Relaxed structures: P63/mmc MgMoN2(0001) on P42/mnm MgF2(110)

8 cells of MgMoN2(0001) on 3 of MgF2(110), with [11-20] along [001]; the film is strained by +4.1% and −3.4% in the plane and +0.1% along its normal. The learned potential PET-MAD placed the film on the substrate, for up to three pairs of terminations. DFT then relaxed up to 6 Å on each side of the interface, with the rest of the substrate held and the rest of the film rigid, and the same atoms of each slab alone.

The interface (72 F, 76 Mg, 40 Mo and 80 N atoms), relaxed in r2SCAN+rVV10:
268
Lattice="3.0267 0 0 0 19.4582 0 0 0 60.48" pbc="T T F"
F 3.024 0.006 6.939
F 3.024 6.492 6.939
F 3.024 12.978 6.939
Mg 1.512 0.001 8.089
F 1.515 2.018 8.137
F 1.515 4.469 8.126
Mg 1.512 6.487 8.089
F 1.515 8.504 8.137
F 1.515 10.955 8.126
Mg 1.512 12.973 8.089
F 1.515 14.99 8.137
F 1.515 17.441 8.126
Mg 0.002 3.244 8.344
Mg 0.002 9.73 8.344
Mg 0.002 16.216 8.344
F 3.025 6.482 9.495
F 3.025 12.968 9.495
F 3.025 19.454 9.495
F 0 3.248 10.252
F 0 9.734 10.252
F 0 16.22 10.252
Mg 0 0 11.468
F 1.514 1.288 11.501
Mg 1.513 3.245 11.549
F 1.514 5.201 11.506
Mg 0 6.486 11.468
F 1.514 7.774 11.501
Mg 1.513 9.731 11.549
F 1.514 11.687 11.506
Mg 0 12.973 11.468
F 1.514 14.26 11.501
Mg 1.513 16.217 11.549
F 1.514 18.173 11.506
F 0 3.243 12.799
F 0 9.729 12.799
F 0 16.215 12.799
F 0 0 13.483
F 0 6.486 13.483
F 0 12.972 13.483
Mg 1.513 0 14.762
F 1.513 1.963 14.762
Mg 0 3.243 14.762
F 1.513 4.523 14.762
Mg 1.513 6.486 14.762
F 1.513 8.45 14.762
Mg 0 9.729 14.762
F 1.513 11.009 14.762
Mg 1.513 12.972 14.762
F 1.513 14.935 14.762
Mg 0 16.215 14.762
F 1.513 17.495 14.762
F 0 0 16.042
F 0 6.486 16.042
F 0 12.972 16.042
F 0 3.243 16.726
F 0 9.729 16.726
F 0 16.215 16.726
Mg 0 0 18.006
F 1.513 1.28 18.006
Mg 1.513 3.243 18.006
F 1.513 5.206 18.006
Mg 0 6.486 18.006
F 1.513 7.766 18.006
Mg 1.513 9.729 18.006
F 1.513 11.693 18.006
Mg 0 12.972 18.006
F 1.513 14.252 18.006
Mg 1.513 16.215 18.006
F 1.513 18.179 18.006
F 0 3.243 19.285
F 0 9.729 19.285
F 0 16.215 19.285
F 0 0 19.969
F 0 6.486 19.969
F 0 12.972 19.969
Mg 1.514 0 21.222
F 1.515 1.965 21.247
Mg 0.002 3.248 21.241
F 1.516 4.52 21.247
Mg 1.515 6.49 21.235
F 1.516 8.44 21.27
Mg 0.002 9.733 21.306
F 1.515 11.003 21.278
Mg 1.514 12.971 21.273
F 1.515 14.947 21.282
Mg 0.001 16.213 21.291
F 1.515 17.509 21.26
F 0.002 0.045 22.514
F 0.003 6.427 22.521
F 0.001 12.985 22.545
F 0.007 3.243 23.215
F 0.007 9.665 23.297
F 0.004 16.312 23.284
Mg 0.004 0.051 24.434
Mg 1.522 3.259 24.497
Mg 0.007 6.466 24.46
F 1.521 7.687 24.491
F 1.516 11.646 24.455
Mg 0.001 12.971 24.538
F 1.516 14.317 24.463
F 1.518 18.29 24.548
F 1.518 1.303 24.566
F 1.521 5.199 24.56
Mg 1.524 9.689 24.64
Mg 1.519 16.268 24.609
F 0.009 3.233 25.766
F 0.014 9.361 25.903
F 0.007 16.594 25.878
Mg 0.043 8.195 27.645
Mg 0.043 3.17 27.702
Mg 0.05 12.906 27.685
Mg 0.043 17.589 27.667
N 1.558 18.48 28.741
N 0.046 1.523 28.83
N 1.557 3.952 28.768
N 0.045 6.453 28.83
N 1.557 8.834 28.822
N 0.047 11.279 28.922
N 1.561 13.655 28.878
N 0.048 16.078 28.923
Mo 0.045 4.796 30.02
Mo 0.046 19.358 30.005
Mo 1.559 2.312 30.075
Mo 1.558 7.194 30.076
Mo 0.046 9.651 30.083
Mo 1.56 12.037 30.134
Mo 0.047 14.491 30.108
Mo 1.56 16.889 30.117
N 1.559 3.964 31.327
N 1.56 18.557 31.328
N 0.046 1.501 31.352
N 0.045 6.376 31.361
N 1.559 8.818 31.368
N 0.047 11.23 31.417
N 1.561 13.677 31.403
N 0.047 16.102 31.413
Mg 1.56 0.715 32.672
Mg 0.046 3.157 32.661
Mg 1.56 5.581 32.674
Mg 0.047 8.014 32.679
Mg 1.56 10.436 32.708
Mg 0.048 12.878 32.706
Mg 1.561 15.307 32.711
Mg 0.047 17.755 32.676
N 1.561 2.344 34.045
N 0.048 4.776 34.045
N 1.561 7.208 34.045
N 0.048 9.641 34.045
N 1.561 12.073 34.045
N 0.048 14.505 34.045
N 1.561 16.938 34.045
N 0.048 19.37 34.045
Mo 0.046 1.53 35.337
Mo 1.559 3.962 35.337
Mo 0.046 6.394 35.337
Mo 1.559 8.827 35.337
Mo 0.046 11.259 35.337
Mo 1.559 13.691 35.337
Mo 0.046 16.123 35.337
Mo 1.559 18.556 35.337
N 1.561 2.344 36.629
N 0.048 4.776 36.629
N 1.561 7.208 36.629
N 0.048 9.64 36.629
N 1.561 12.073 36.629
N 0.048 14.505 36.629
N 1.561 16.937 36.629
N 0.048 19.37 36.629
Mg 1.562 0.712 37.965
Mg 0.048 3.144 37.965
Mg 1.562 5.577 37.965
Mg 0.048 8.009 37.965
Mg 1.562 10.441 37.965
Mg 0.048 12.873 37.965
Mg 1.562 15.306 37.965
Mg 0.048 17.738 37.965
N 0.05 1.514 39.305
N 1.563 3.946 39.305
N 0.05 6.379 39.305
N 1.563 8.811 39.305
N 0.05 11.243 39.305
N 1.563 13.676 39.305
N 0.05 16.108 39.305
N 1.563 18.54 39.305
Mo 1.566 2.329 40.596
Mo 0.052 4.761 40.596
Mo 1.566 7.193 40.596
Mo 0.052 9.626 40.596
Mo 1.566 12.058 40.596
Mo 0.052 14.49 40.596
Mo 1.566 16.922 40.596
Mo 0.052 19.355 40.596
N 0.05 1.515 41.888
N 1.563 3.947 41.888
N 0.05 6.379 41.888
N 1.563 8.812 41.888
N 0.05 11.244 41.888
N 1.563 13.676 41.888
N 0.05 16.108 41.888
N 1.563 18.541 41.888
Mg 1.562 0.713 43.227
Mg 0.049 3.146 43.227
Mg 1.562 5.578 43.227
Mg 0.049 8.01 43.227
Mg 1.562 10.443 43.227
Mg 0.049 12.875 43.227
Mg 1.562 15.307 43.227
Mg 0.049 17.739 43.227
N 1.561 2.344 44.563
N 0.048 4.776 44.563
N 1.561 7.208 44.563
N 0.048 9.641 44.563
N 1.561 12.073 44.563
N 0.048 14.505 44.563
N 1.561 16.938 44.563
N 0.048 19.37 44.563
Mo 0.046 1.53 45.856
Mo 1.559 3.962 45.856
Mo 0.046 6.394 45.856
Mo 1.559 8.827 45.856
Mo 0.046 11.259 45.856
Mo 1.559 13.691 45.856
Mo 0.046 16.123 45.856
Mo 1.559 18.556 45.856
N 1.561 2.344 47.148
N 0.048 4.776 47.148
N 1.561 7.208 47.148
N 0.048 9.64 47.148
N 1.561 12.073 47.148
N 0.048 14.505 47.148
N 1.561 16.937 47.148
N 0.048 19.37 47.148
Mg 1.563 0.716 48.493
Mg 0.05 3.143 48.488
Mg 1.563 5.581 48.493
Mg 0.05 8.007 48.488
Mg 1.563 10.445 48.493
Mg 0.05 12.872 48.488
Mg 1.563 15.31 48.493
Mg 0.05 17.736 48.488
N 0.052 1.519 49.826
N 1.564 3.932 49.791
N 0.052 6.383 49.826
N 1.564 8.796 49.791
N 0.052 11.248 49.826
N 1.564 13.661 49.791
N 0.052 16.113 49.826
N 1.564 18.526 49.791
Mo 1.566 2.337 51.124
Mo 0.054 4.739 51.079
Mo 1.566 7.202 51.124
Mo 0.054 9.604 51.079
Mo 1.566 12.066 51.124
Mo 0.054 14.468 51.079
Mo 1.566 16.931 51.124
Mo 0.054 19.333 51.079
N 1.565 3.96 52.309
N 1.565 8.824 52.309
N 1.565 13.689 52.309
N 1.565 18.553 52.309
N 0.052 1.496 52.379
N 0.052 6.361 52.379
N 0.052 11.226 52.379
N 0.052 16.09 52.379
Mg 1.566 0.708 53.56
Mg 1.566 5.572 53.56
Mg 1.566 10.437 53.56
Mg 1.566 15.301 53.56

The strained slab of P63/mmc MgMoN2(0001) alone (40 Mg, 40 Mo and 80 N atoms), relaxed in r2SCAN+rVV10:
160
Lattice="3.0267 0 0 0 19.4582 0 0 0 40.32" pbc="T T F"
Mg 0.051 3.16 7.245
Mg 0.051 8.023 7.245
Mg 0.051 12.889 7.245
Mg 0.051 17.752 7.245
N 0.051 1.545 8.441
N 1.565 3.933 8.369
N 0.051 6.41 8.441
N 1.565 8.799 8.369
N 0.051 11.274 8.441
N 1.565 13.662 8.369
N 0.051 16.139 8.441
N 1.565 18.527 8.369
Mo 0.051 4.784 9.617
Mo 0.051 9.649 9.617
Mo 0.051 14.513 9.617
Mo 0.051 19.378 9.617
Mo 1.565 2.319 9.667
Mo 1.565 7.184 9.667
Mo 1.565 12.048 9.667
Mo 1.565 16.913 9.667
N 0.051 1.512 10.95
N 1.565 3.967 10.921
N 1.565 8.831 10.921
N 0.051 11.241 10.95
N 1.565 13.696 10.921
N 1.565 18.56 10.921
N 0.051 6.377 10.95
N 0.051 16.106 10.95
Mg 1.565 0.719 12.269
Mg 0.051 3.16 12.259
Mg 1.565 5.583 12.269
Mg 0.051 8.024 12.259
Mg 1.565 10.448 12.269
Mg 0.051 12.889 12.259
Mg 1.565 15.312 12.269
Mg 0.051 17.753 12.259
N 1.564 2.352 13.609
N 0.051 4.784 13.609
N 1.564 7.217 13.609
N 0.051 9.649 13.609
N 1.564 12.081 13.609
N 0.051 14.513 13.609
N 1.564 16.946 13.609
N 0.051 19.378 13.609
Mo 0.049 1.538 14.902
Mo 1.562 3.97 14.902
Mo 0.049 6.402 14.902
Mo 1.562 8.835 14.902
Mo 0.049 11.267 14.902
Mo 1.562 13.699 14.902
Mo 0.049 16.132 14.902
Mo 1.562 18.564 14.902
N 1.565 2.352 16.193
N 0.051 4.784 16.193
N 1.565 7.216 16.193
N 0.051 9.649 16.193
N 1.565 12.081 16.193
N 0.051 14.513 16.193
N 1.565 16.945 16.193
N 0.051 19.378 16.193
Mg 1.565 0.72 17.53
Mg 0.052 3.152 17.53
Mg 1.565 5.585 17.53
Mg 0.052 8.017 17.53
Mg 1.565 10.449 17.53
Mg 0.052 12.882 17.53
Mg 1.565 15.314 17.53
Mg 0.052 17.746 17.53
N 0.053 1.522 18.869
N 1.566 3.955 18.869
N 0.053 6.387 18.869
N 1.566 8.819 18.869
N 0.053 11.252 18.869
N 1.566 13.684 18.869
N 0.053 16.116 18.869
N 1.566 18.548 18.869
Mo 1.569 2.337 20.161
Mo 0.056 4.769 20.161
Mo 1.569 7.201 20.161
Mo 0.056 9.634 20.161
Mo 1.569 12.066 20.161
Mo 0.056 14.498 20.161
Mo 1.569 16.93 20.161
Mo 0.056 19.363 20.161
N 0.054 1.523 21.452
N 1.567 3.955 21.452
N 0.054 6.388 21.452
N 1.567 8.82 21.452
N 0.054 11.252 21.452
N 1.567 13.684 21.452
N 0.054 16.117 21.452
N 1.567 18.549 21.452
Mg 1.566 0.722 22.792
Mg 0.052 3.154 22.792
Mg 1.566 5.586 22.792
Mg 0.052 8.018 22.792
Mg 1.566 10.451 22.792
Mg 0.052 12.883 22.792
Mg 1.566 15.315 22.792
Mg 0.052 17.747 22.792
N 1.564 2.352 24.128
N 0.051 4.784 24.128
N 1.564 7.217 24.128
N 0.051 9.649 24.128
N 1.564 12.081 24.128
N 0.051 14.513 24.128
N 1.564 16.946 24.128
N 0.051 19.378 24.128
Mo 0.049 1.538 25.42
Mo 1.562 3.97 25.42
Mo 0.049 6.402 25.42
Mo 1.562 8.835 25.42
Mo 0.049 11.267 25.42
Mo 1.562 13.699 25.42
Mo 0.049 16.132 25.42
Mo 1.562 18.564 25.42
N 1.565 2.352 26.712
N 0.051 4.784 26.712
N 1.565 7.216 26.712
N 0.051 9.649 26.712
N 1.565 12.081 26.712
N 0.051 14.513 26.712
N 1.565 16.945 26.712
N 0.051 19.378 26.712
Mg 1.567 0.725 28.058
Mg 0.053 3.151 28.052
Mg 1.567 5.589 28.058
Mg 0.053 8.016 28.052
Mg 1.567 10.454 28.058
Mg 0.053 12.88 28.052
Mg 1.567 15.318 28.058
Mg 0.053 17.745 28.052
N 0.055 1.527 29.391
N 1.568 3.94 29.355
N 0.055 6.392 29.391
N 1.568 8.805 29.355
N 0.055 11.256 29.391
N 1.568 13.669 29.355
N 0.055 16.121 29.391
N 1.568 18.534 29.355
Mo 0.057 4.747 30.643
Mo 0.057 9.612 30.643
Mo 0.057 14.476 30.643
Mo 0.057 19.341 30.643
Mo 1.569 2.345 30.688
Mo 1.569 7.21 30.688
Mo 1.569 12.074 30.688
Mo 1.569 16.939 30.688
N 0.055 1.505 31.943
N 1.568 3.968 31.874
N 0.055 6.369 31.943
N 1.568 8.832 31.874
N 0.055 11.234 31.943
N 1.568 13.697 31.874
N 0.055 16.098 31.943
N 1.568 18.562 31.874
Mg 1.569 0.716 33.125
Mg 1.569 5.58 33.125
Mg 1.569 10.445 33.125
Mg 1.569 15.309 33.125
